Relaxed structures from a DFT study of these cases:
- C on Si's site with added H near the interface of SiO2 on Si(001)
- C on Si's site near the interface of SiO2 on Si(001)

They can include metastable forms and reference structures, such as a clean host or a free molecule. Learned potentials proposed many of the starting structures, and made any amorphous part.

A periodic cell (CH7O86Si165, charge +1), relaxed in HSE06:
259
Lattice="12.1738 0 0 0 12.1738 0 -0.3008 0.1299 29.8115" pbc="T T T"
O 0.97 8.332 0.042
O 5.984 6.083 0.141
Si 9.37 11.27 0.13
O 3.823 1.379 0.267
Si 2.465 8.955 0.423
O 10.427 10.117 0.516
Si 2.269 0.927 0.574
Si 5.303 1.916 0.729
Si 4.495 5.56 0.654
Si 7.471 6.625 0.702
Si 11.726 7.689 0.659
Si 7.129 10.575 0.657
Si 11.908 3.914 0.776
Si 9.562 3.296 0.934
O 9.866 0.328 1.033
Si 2.329 10.983 1.71
Si 3.521 7.344 1.842
Si 10.91 9.444 1.949
Si 6.121 0.077 1.959
Si 1.115 2.435 1.983
Si 12.098 5.879 2.013
Si 7.211 8.599 1.96
Si 4.826 3.741 2.087
Si 8.414 4.975 2.073
Si 9.658 1.403 2.248
Si 0.52 10.421 3.189
Si 4.179 11.559 3.173
Si 2.923 3.145 3.335
Si 1.767 6.646 3.278
Si 5.327 8.013 3.258
Si 6.64 4.285 3.438
Si 10.248 5.562 3.417
Si 9.043 9.101 3.36
Si 7.806 0.69 3.467
Si 11.579 1.784 3.478
Si 3.545 1.223 4.58
Si 1.125 8.552 4.561
Si 10.867 3.682 4.719
Si 2.36 4.921 4.738
Si 5.989 6.184 4.66
Si 4.755 9.802 4.653
Si 8.442 10.965 4.702
Si 12.122 12.109 4.747
Si 7.198 2.481 4.817
Si 9.648 7.349 4.786
Si 1.777 0.613 6.033
Si 5.324 1.825 6.045
Si 11.521 7.976 6.036
Si 2.928 9.158 5.987
Si 6.596 10.361 6.04
Si 9.052 3.081 6.108
Si 0.515 4.311 6.062
Si 4.196 5.533 6.051
Si 7.794 6.739 6.08
Si 10.259 11.566 6.075
Si 9.665 1.242 7.425
Si 1.135 2.458 7.379
Si 4.769 3.678 7.387
Si 8.407 4.912 7.442
Si 12.092 6.14 7.405
Si 3.56 7.355 7.389
Si 7.207 8.553 7.441
Si 10.871 9.757 7.434
Si 2.351 10.967 7.39
Si 5.97 12.179 7.405
Si 7.81 0.635 8.742
Si 2.955 3.073 8.739
Si 11.493 1.883 8.769
Si 6.566 4.285 8.784
Si 10.258 5.529 8.761
Si 1.746 6.73 8.755
Si 5.377 7.934 8.782
Si 9.051 9.134 8.803
Si 0.521 10.402 8.759
Si 4.153 11.548 8.778
Si -0.089 0.058 10.114
Si 3.56 1.243 10.093
Si 7.219 2.462 10.107
Si 10.899 3.728 10.138
Si 2.373 4.895 10.1
Si 1.103 8.556 10.09
Si 8.414 10.99 10.106
Si 5.942 6.107 10.172
Si 9.645 7.291 10.175
Si 4.75 9.727 10.154
Si 5.389 1.85 11.446
Si 10.24 11.628 11.444
Si 1.735 0.667 11.465
Si 9.046 3.105 11.452
Si 0.594 4.318 11.494
Si 7.793 6.678 11.515
Si 11.51 7.899 11.496
Si 2.901 9.078 11.49
Si 6.58 10.39 11.464
Si 4.106 5.509 11.569
Si 10.785 9.751 12.738
Si 2.325 10.961 12.733
Si 5.999 0.057 12.824
Si 9.661 1.299 12.8
Si 4.81 3.647 12.842
Si 7.093 8.529 12.785
Si 1.19 2.493 12.865
Si 8.468 4.87 12.9
Si 0.17 6.155 12.915
Si 3.256 7.253 12.988
Si 0.499 10.276 14.022
Si 10.425 5.5 14.132
C 1.683 6.678 14.105
Si 8.93 9.18 14.095
Si 4.109 11.625 14.103
Si 7.835 0.74 14.17
Si 11.486 1.909 14.159
Si 5.24 7.931 14.163
Si 3.012 3.123 14.258
Si 6.584 4.239 14.277
Si 0.981 8.181 15.138
Si 2.307 5.188 15.309
Si 9.669 7.347 15.349
Si -0.1 12.151 15.342
Si 8.414 11.056 15.445
Si 5.937 6.163 15.505
Si 4.885 9.868 15.472
Si 3.57 1.166 15.624
Si 10.888 3.701 15.606
Si 7.136 2.393 15.738
H 2.322 8.421 15.957
Si 7.922 6.59 16.639
Si 1.747 0.099 16.729
Si 11.298 8.294 16.724
Si 10.375 11.341 16.678
Si 0.677 4.329 16.794
Si 6.497 10.97 16.785
Si 8.863 3.559 16.874
Si 4.099 5.686 16.864
Si 3.126 9.473 16.91
Si 5.527 1.06 16.996
O 10.988 9.854 16.979
O 8.258 5.065 17.115
O 2.128 10.695 17.085
H 4.3 4.352 17.502
O 0.462 5.661 17.686
O 1.213 3.205 17.85
O 7.918 7.677 17.854
H 10.175 12.069 17.956
O 1.341 0.652 18.202
O 3.171 8.551 18.231
O 6.846 10.151 18.171
O 11.425 7.782 18.257
O 9.218 3.119 18.407
Si 4.163 7.295 18.648
Si 11.717 6.31 18.837
Si 7.062 8.668 18.795
Si 1.618 2.066 18.928
O 5.604 7.981 18.902
O 10.343 5.492 18.951
Si 4.605 1.318 19.211
O 3.212 2.182 19.212
Si 9.64 4.176 19.572
O 4.283 11.994 19.785
O 3.732 6.715 20.113
O 5.633 2.08 20.195
O 0.374 6.358 20.19
O 7.859 8.822 20.181
O 0.745 2.073 20.287
O 8.378 4.668 20.412
O 10.734 3.454 20.468
H 2.109 11.014 20.636
O 6.07 5.731 20.808
O 10.601 0.897 21.083
O 8.008 1.449 21.087
Si 11.534 2.232 21.115
H 2.403 7.979 21.084
O 8.752 11.138 21.103
Si 3.448 11.397 21.078
Si 4.705 6.361 21.393
Si 6.561 2.008 21.52
Si 7.265 4.923 21.53
Si 8.132 9.704 21.517
Si 9.141 0.433 21.634
Si 0.524 6.983 21.669
O 1.689 8.095 21.714
O 4.201 10.113 21.702
O 6.73 3.506 22.093
O 11.312 7.683 22.069
O 3.363 0.379 22.204
O 5.043 7.715 22.186
O 3.997 5.245 22.307
O 6.716 9.829 22.267
O 9.177 9.031 22.521
O 11.8 2.671 22.647
O 0.806 5.724 22.637
Si 5.24 9.268 22.592
O 5.87 1.077 22.656
O 7.774 5.811 22.78
O 9.081 0.501 23.248
Si 4.345 1.149 23.227
O 3.914 2.697 23.177
O 9.978 4.575 23.186
Si 10.373 8.245 23.24
Si 3.882 4.245 23.578
Si 11.021 3.507 23.802
Si 8.961 5.634 23.868
O 9.725 7.032 24.098
Si 1.087 5.321 24.167
O 11.259 9.154 24.246
O 5.02 9.429 24.191
O 2.464 4.516 24.277
O 11.326 0.235 24.48
Si 9.874 0.923 24.583
O 4.244 0.463 24.693
O 10.124 2.511 24.694
O -0.074 4.316 24.689
O 5.051 4.54 24.659
O 1.144 6.665 25.039
O 1.709 11.994 24.986
O 4.809 7.067 25.151
O 8.416 5.094 25.279
Si 5.445 8.517 25.468
O 7.067 8.512 25.637
Si 0.236 12.153 25.634
Si 3.095 12.282 25.782
O 9.079 0.457 25.888
Si 4.954 5.626 25.856
Si 11.181 9.374 25.858
O 9.596 9.416 26.141
O -0.238 10.745 26.315
Si 1.132 7.374 26.486
O 2.268 8.524 26.514
O 0.331 1.306 26.598
O 11.879 8.132 26.643
O 6.295 5.746 26.731
Si 8.077 9.277 26.653
O 3.315 11.011 26.747
O 2.922 1.396 26.754
Si 7.763 5.081 26.752
O 3.695 5.232 26.767
O 7.479 10.771 26.833
O 4.817 8.991 26.886
O 7.464 3.572 27.221
Si 8.304 12.114 27.189
Si 3.322 9.485 27.27
Si 1.572 1.928 27.482
O 1.764 3.549 27.635
O 1.409 6.205 27.59
O 7.302 1.058 27.761
Si 2.498 5.004 27.817
O 8.731 5.9 27.764
O 8.16 8.486 28.058
Si 7.296 2.526 28.429
O 9.336 11.747 28.379
Si 8.738 7.163 28.81
O 1.29 1.224 28.915
O 3.011 9.388 28.858
H -0.165 4.274 29.178
H 6.03 10.49 29.234
O 5.904 2.588 29.271
O 3.183 5.168 29.278
O 8.56 2.821 29.385
O 10.262 7.433 29.352

A periodic cell (CH7O86Si165, net moment 1 μB), relaxed in HSE06:
259
Lattice="12.1738 0 0 0 12.1738 0 -0.3008 0.1299 29.8115" pbc="T T T"
O 0.961 8.34 0.038
O 5.978 6.096 0.133
Si 9.366 11.276 0.137
O 3.814 1.395 0.254
Si 2.456 8.965 0.42
O 10.427 10.127 0.518
Si 2.263 0.936 0.57
Si 4.487 5.572 0.647
Si 5.295 1.932 0.72
Si 7.464 6.636 0.699
Si 11.719 7.696 0.66
Si 7.125 10.586 0.66
Si 11.903 3.927 0.769
Si 9.558 3.309 0.931
O 9.866 0.342 1.026
Si 2.325 10.995 1.706
Si 3.519 7.357 1.837
Si 6.116 0.095 1.951
Si 1.113 2.451 1.975
Si 12.097 5.889 2.012
Si 7.21 8.609 1.959
Si 10.909 9.452 1.952
Si 4.823 3.756 2.08
Si 8.413 4.99 2.068
Si 9.657 1.416 2.244
Si 0.519 10.433 3.188
Si 4.175 11.576 3.166
Si 2.921 3.163 3.327
Si 1.766 6.661 3.275
Si 5.326 8.027 3.255
Si 6.639 4.302 3.43
Si 10.246 5.577 3.415
Si 9.041 9.114 3.36
Si 7.803 0.706 3.459
Si 11.578 1.801 3.471
Si 3.546 1.243 4.569
Si 1.128 8.566 4.56
Si 4.753 9.82 4.644
Si 10.868 3.698 4.715
Si 2.364 4.937 4.735
Si 5.992 6.199 4.657
Si 8.441 10.983 4.695
Si 12.123 12.128 4.739
Si 7.202 2.501 4.809
Si 9.651 7.363 4.786
Si 1.78 0.636 6.021
Si 5.327 1.851 6.032
Si 4.201 5.551 6.048
Si 11.525 7.993 6.034
Si 2.932 9.175 5.985
Si 6.591 10.382 6.029
Si 9.054 3.099 6.105
Si 0.519 4.328 6.056
Si 7.798 6.753 6.079
Si 10.26 11.59 6.067
Si 5.979 0.037 7.386
Si 9.675 1.264 7.426
Si 1.143 2.478 7.373
Si 4.777 3.699 7.385
Si 8.414 4.926 7.446
Si 12.098 6.155 7.4
Si 3.565 7.372 7.388
Si 7.197 8.572 7.427
Si 10.874 9.782 7.421
Si 2.359 10.994 7.376
Si 7.816 0.656 8.735
Si 2.961 3.097 8.733
Si 0.526 10.438 8.74
Si 11.506 1.911 8.77
Si 6.574 4.299 8.789
Si 10.271 5.542 8.763
Si 1.75 6.746 8.75
Si 5.381 7.945 8.786
Si 9.041 9.163 8.774
Si 4.166 11.585 8.754
Si -0.073 0.087 10.114
Si 3.575 1.271 10.083
Si 7.24 2.476 10.113
Si 2.378 4.912 10.104
Si 9.624 7.323 10.136
Si 1.106 8.59 10.057
Si 4.769 9.772 10.121
Si 8.422 11.011 10.095
Si 10.932 3.752 10.156
Si 5.94 6.11 10.187
Si 5.407 1.855 11.443
Si 11.47 7.977 11.426
Si 2.913 9.152 11.427
Si 10.245 11.662 11.433
Si 1.754 0.714 11.463
Si 9.076 3.12 11.457
Si 0.613 4.384 11.534
Si 7.807 6.682 11.509
Si 6.598 10.394 11.455
Si 4.094 5.524 11.589
Si 10.791 9.8 12.73
Si 2.319 10.997 12.721
Si 9.687 1.317 12.814
Si 7.098 8.52 12.78
Si 6.01 12.223 12.822
Si 1.214 2.527 12.894
Si 4.835 3.64 12.856
Si 8.513 4.883 12.903
Si 0.137 6.306 12.852
Si 3.257 7.356 12.914
C 1.606 7.005 13.918
Si 0.486 10.352 14.024
Si 10.467 5.556 14.137
Si 5.243 7.908 14.146
Si 8.94 9.185 14.072
Si 4.161 11.479 14.087
Si 7.852 0.732 14.164
Si 11.517 1.922 14.187
Si 3.124 2.879 14.288
Si 6.636 4.215 14.267
H 1.888 6.147 14.564
Si 1.142 8.405 15.201
Si 9.707 7.392 15.361
Si 8.397 11.037 15.429
Si -0.082 12.173 15.39
Si 5.985 6.135 15.466
Si 4.811 9.745 15.522
Si 3.62 0.961 15.623
Si 10.973 3.743 15.599
Si 7.178 2.378 15.746
Si 2.76 4.441 15.936
Si 7.956 6.597 16.615
Si 2.838 9.183 16.646
Si 11.381 8.352 16.667
Si 10.352 11.345 16.679
Si 6.465 10.911 16.758
Si 1.784 12.129 16.794
Si 8.927 3.572 16.859
Si 5.555 1.015 16.993
Si 0.728 4.147 16.982
O 10.952 9.87 17.047
O 8.321 5.077 17.093
Si 4.525 5.406 17.141
O 2.174 10.584 17.158
O 0.582 5.598 17.69
H 5.27 4.35 17.889
O 7.844 7.62 17.881
H 10.116 12.106 17.933
O 3.07 8.225 17.973
O 0.845 3.069 18.199
O 11.505 7.743 18.176
O 6.902 10.15 18.156
O 1.378 0.531 18.264
O 9.271 3.125 18.397
Si 4.181 7.224 18.617
Si 11.814 6.299 18.792
Si 7.026 8.667 18.791
O 5.524 8.086 18.915
O 10.454 5.455 18.965
Si 1.561 1.914 19.062
Si 4.584 1.308 19.194
O 3.166 2.149 19.212
Si 9.731 4.148 19.576
O 4.295 11.991 19.803
O 3.744 6.714 20.119
O 5.595 2.096 20.186
O 0.442 6.404 20.167
O 7.817 8.803 20.19
O 8.468 4.653 20.428
O 0.783 1.821 20.479
O 10.807 3.372 20.462
H 2.117 10.982 20.631
O 6.117 5.744 20.779
O 10.559 0.844 21.144
O 7.973 1.427 21.075
H 2.438 7.978 21.115
O 8.708 11.118 21.142
Si 3.452 11.374 21.072
Si 11.536 2.14 21.18
Si 4.735 6.348 21.371
Si 6.536 2.016 21.497
Si 7.309 4.923 21.497
Si 8.108 9.67 21.525
Si 9.086 0.415 21.663
Si 0.553 6.987 21.658
O 4.205 10.089 21.699
O 1.742 8.068 21.771
O 6.742 3.515 22.057
O 11.342 7.697 22.055
O 3.355 0.347 22.212
O 5.057 7.685 22.203
O 4.043 5.214 22.282
O 6.714 9.797 22.314
O 9.175 8.993 22.506
O 0.779 5.708 22.622
Si 5.23 9.241 22.599
O 5.853 1.097 22.651
O 11.772 2.62 22.706
O 7.794 5.808 22.764
Si 4.328 1.141 23.219
O 3.881 2.686 23.18
O 9.979 4.553 23.201
Si 10.386 8.235 23.222
O 9.018 0.526 23.278
Si 3.887 4.239 23.561
Si 11.014 3.491 23.837
Si 8.969 5.63 23.86
O 9.756 7.016 24.087
Si 1.079 5.321 24.151
O 11.251 9.158 24.236
O 4.986 9.41 24.197
O 2.472 4.545 24.256
O 11.286 0.231 24.487
Si 9.839 0.931 24.601
O 4.23 0.461 24.691
O 10.108 2.515 24.746
O -0.066 4.308 24.699
O 5.049 4.521 24.657
O 1.126 6.669 25.022
O 1.684 12 24.978
O 4.798 7.051 25.163
O 8.41 5.11 25.275
Si 5.425 8.506 25.471
O 7.048 8.508 25.637
Si 0.211 12.153 25.629
Si 11.166 9.373 25.846
Si 3.074 12.281 25.77
O 9.051 0.458 25.906
Si 4.947 5.605 25.856
O 9.579 9.417 26.127
O -0.252 10.742 26.311
Si 1.116 7.371 26.471
O 2.251 8.522 26.508
O 0.311 1.304 26.597
O 11.862 8.129 26.633
Si 8.063 9.274 26.648
O 2.902 1.393 26.747
Si 7.761 5.076 26.747
O 6.286 5.726 26.736
O 3.294 11.007 26.732
O 3.688 5.208 26.765
O 7.46 10.765 26.841
O 4.799 8.985 26.888
O 7.475 3.56 27.206
Si 8.282 12.109 27.203
Si 3.304 9.485 27.262
Si 1.554 1.925 27.479
O 1.75 3.545 27.638
O 1.398 6.199 27.572
O 7.283 1.051 27.783
Si 2.486 5 27.813
O 8.723 5.895 27.767
O 8.156 8.482 28.05
Si 7.289 2.53 28.428
O 9.324 11.742 28.381
Si 8.732 7.162 28.808
O 1.277 1.219 28.911
O 2.995 9.396 28.85
H -0.175 4.294 29.171
H 6.035 10.499 29.232
O 5.893 2.611 29.261
O 3.17 5.181 29.273
O 8.55 2.83 29.384
O 10.256 7.437 29.35

A periodic cell (CH7O86Si165, charge -1), relaxed in HSE06:
259
Lattice="12.1738 0 0 0 12.1738 0 -0.3008 0.1299 29.8115" pbc="T T T"
O 0.958 8.343 0.037
O 5.976 6.098 0.133
Si 9.362 11.279 0.138
O 3.812 1.398 0.251
Si 2.454 8.966 0.421
O 10.425 10.132 0.52
Si 2.262 0.939 0.573
Si 5.293 1.934 0.721
Si 4.486 5.574 0.651
Si 7.462 6.638 0.704
Si 11.716 7.7 0.663
Si 7.122 10.588 0.663
Si 11.901 3.93 0.772
Si 9.556 3.313 0.935
O 9.861 0.349 1.022
Si 2.322 10.997 1.706
Si 3.516 7.358 1.839
Si 6.113 0.097 1.954
Si 1.111 2.453 1.977
Si 12.093 5.892 2.015
Si 7.207 8.611 1.962
Si 10.906 9.456 1.955
Si 4.822 3.757 2.082
Si 8.41 4.992 2.072
Si 9.654 1.419 2.246
Si 0.516 10.435 3.191
Si 4.171 11.579 3.167
Si 2.918 3.166 3.329
Si 1.763 6.663 3.278
Si 5.323 8.028 3.258
Si 6.636 4.304 3.434
Si 10.243 5.579 3.42
Si 9.039 9.116 3.363
Si 7.8 0.708 3.462
Si 11.575 1.803 3.473
Si 3.542 1.247 4.572
Si 1.125 8.568 4.564
Si 4.747 9.823 4.645
Si 10.865 3.699 4.721
Si 2.361 4.939 4.739
Si 5.989 6.2 4.661
Si 8.437 10.985 4.699
Si 12.12 12.131 4.742
Si 7.199 2.502 4.812
Si 9.648 7.365 4.791
Si 1.776 0.64 6.024
Si 5.323 1.856 6.034
Si 11.521 7.995 6.04
Si 2.928 9.177 5.989
Si 6.584 10.385 6.03
Si 9.05 3.099 6.111
Si 0.516 4.329 6.061
Si 4.198 5.553 6.053
Si 7.794 6.753 6.085
Si 10.256 11.593 6.071
Si 5.976 0.042 7.388
Si 9.672 1.266 7.434
Si 1.141 2.48 7.38
Si 4.773 3.7 7.391
Si 12.093 6.156 7.407
Si 3.56 7.373 7.393
Si 7.186 8.574 7.427
Si 10.87 9.786 7.425
Si 2.356 10.998 7.379
Si 8.409 4.926 7.454
Si 7.809 0.659 8.742
Si 2.958 3.1 8.742
Si 0.523 10.444 8.745
Si 11.503 1.914 8.778
Si 6.568 4.3 8.799
Si 10.267 5.542 8.771
Si 1.746 6.746 8.757
Si 5.375 7.943 8.794
Si 9.029 9.169 8.767
Si 4.163 11.594 8.755
Si -0.069 0.094 10.125
Si 3.574 1.274 10.092
Si 7.232 2.477 10.124
Si 2.373 4.912 10.115
Si 9.602 7.33 10.126
Si 1.102 8.594 10.057
Si 4.766 9.78 10.118
Si 8.416 11.011 10.1
Si 10.934 3.754 10.169
Si 5.924 6.105 10.203
Si 11.447 7.987 11.403
Si 2.915 9.158 11.422
Si 10.241 11.667 11.434
Si 1.756 0.728 11.479
Si 5.401 1.86 11.46
Si 9.072 3.121 11.463
Si 7.798 6.679 11.512
Si 6.593 10.387 11.46
Si 0.614 4.384 11.553
Si 4.082 5.514 11.614
Si 10.787 9.806 12.726
Si 2.319 10.999 12.719
Si 9.691 1.32 12.82
Si 0.113 6.332 12.826
Si 7.08 8.508 12.789
Si 6.007 12.216 12.823
Si 1.246 2.539 12.927
Si 4.8 3.62 12.893
Si 8.505 4.883 12.911
Si 3.24 7.366 12.909
C 1.557 7.084 13.844
Si 0.479 10.376 14.024
Si 10.466 5.555 14.132
Si 8.935 9.182 14.063
Si 4.165 11.457 14.087
Si 7.852 0.73 14.163
Si 11.523 1.939 14.188
Si 5.232 7.869 14.164
Si 6.623 4.212 14.271
Si 3.115 2.907 14.39
H 1.856 6.232 14.503
Si 1.13 8.423 15.171
Si 9.702 7.392 15.351
Si 8.398 11.031 15.423
Si -0.079 12.191 15.396
Si 5.964 6.104 15.506
Si 4.812 9.723 15.515
Si 3.624 0.94 15.611
Si 11.016 3.762 15.605
Si 7.187 2.378 15.744
Si 2.72 4.689 15.778
Si 7.953 6.587 16.604
Si 11.384 8.349 16.647
Si 2.835 9.158 16.631
Si 10.355 11.339 16.671
Si 8.958 3.572 16.84
Si 6.463 10.896 16.751
Si 1.8 12.109 16.794
Si 0.837 4.152 16.947
Si 5.56 1.001 16.979
O 10.949 9.864 17.047
O 8.351 5.075 17.086
Si 4.488 5.325 17.154
O 2.168 10.557 17.154
O 0.6 5.555 17.739
O 7.856 7.609 17.879
H 10.107 12.096 17.926
H 5.291 4.352 17.963
O 3.079 8.207 17.96
O 11.519 7.725 18.149
O 0.88 3.042 18.159
O 6.902 10.135 18.151
O 1.407 0.5 18.274
O 9.287 3.123 18.386
Si 4.186 7.185 18.585
Si 11.821 6.287 18.787
Si 7.022 8.648 18.779
O 5.526 8.063 18.909
Si 1.578 1.903 19.041
O 10.446 5.471 18.989
Si 4.601 1.298 19.182
O 3.182 2.127 19.232
Si 9.735 4.147 19.565
O 4.328 11.98 19.809
O 3.747 6.714 20.114
O 5.61 2.087 20.183
O 0.431 6.426 20.173
O 7.811 8.793 20.186
O 8.468 4.63 20.429
O 0.788 1.819 20.46
O 10.806 3.369 20.461
H 2.129 10.988 20.615
O 6.123 5.741 20.781
O 10.567 0.837 21.144
O 7.982 1.425 21.084
H 2.441 7.968 21.106
O 8.713 11.111 21.134
Si 3.465 11.372 21.062
Si 11.545 2.137 21.162
Si 4.737 6.349 21.356
Si 6.541 2.013 21.495
Si 7.312 4.914 21.493
Si 8.105 9.664 21.512
Si 9.095 0.407 21.657
Si 0.557 6.994 21.66
O 4.2 10.083 21.704
O 1.764 8.055 21.783
O 6.741 3.511 22.064
O 11.356 7.717 22.071
O 3.36 0.34 22.212
O 5.064 7.679 22.206
O 4.05 5.213 22.277
O 6.714 9.799 22.31
O 9.169 8.992 22.505
O 0.769 5.709 22.625
Si 5.232 9.236 22.591
O 5.857 1.098 22.655
O 11.781 2.614 22.694
O 7.801 5.799 22.762
Si 4.33 1.139 23.213
O 3.879 2.683 23.183
O 9.992 4.555 23.201
Si 10.383 8.241 23.224
O 9.025 0.505 23.276
Si 3.892 4.24 23.552
Si 11.024 3.484 23.824
Si 8.976 5.628 23.856
Si 1.08 5.318 24.147
O 9.758 7.018 24.088
O 11.238 9.169 24.246
O 4.991 9.408 24.193
O 2.48 4.554 24.252
O 11.29 0.224 24.49
Si 9.842 0.925 24.594
O 4.231 0.462 24.691
O 10.112 2.509 24.732
O -0.055 4.293 24.695
O 5.051 4.519 24.655
O 1.119 6.663 25.026
O 1.685 11.996 24.982
O 4.797 7.05 25.162
O 8.418 5.109 25.275
Si 5.426 8.505 25.467
O 7.048 8.508 25.641
Si 0.213 12.151 25.633
Si 3.077 12.281 25.768
O 9.055 0.46 25.905
Si 4.948 5.603 25.851
Si 11.163 9.375 25.855
O 9.578 9.418 26.147
O -0.252 10.743 26.321
Si 1.115 7.37 26.471
O 2.251 8.521 26.504
O 0.313 1.304 26.598
O 11.863 8.129 26.636
O 2.903 1.392 26.747
Si 7.764 5.079 26.744
O 6.288 5.726 26.73
Si 8.059 9.276 26.654
O 3.296 11.007 26.733
O 3.691 5.207 26.765
O 7.458 10.769 26.84
O 4.798 8.984 26.885
O 7.477 3.564 27.207
Si 8.283 12.112 27.201
Si 3.304 9.484 27.261
Si 1.557 1.925 27.48
O 1.752 3.546 27.637
O 1.402 6.201 27.574
O 7.285 1.056 27.78
Si 2.49 5.001 27.813
O 8.721 5.902 27.765
O 8.144 8.485 28.058
Si 7.289 2.534 28.429
O 9.322 11.743 28.382
Si 8.727 7.165 28.813
O 2.992 9.394 28.848
O 1.277 1.221 28.911
H -0.179 4.297 29.172
H 6.034 10.503 29.233
O 5.892 2.611 29.259
O 3.172 5.18 29.272
O 8.549 2.835 29.385
O 10.252 7.443 29.35
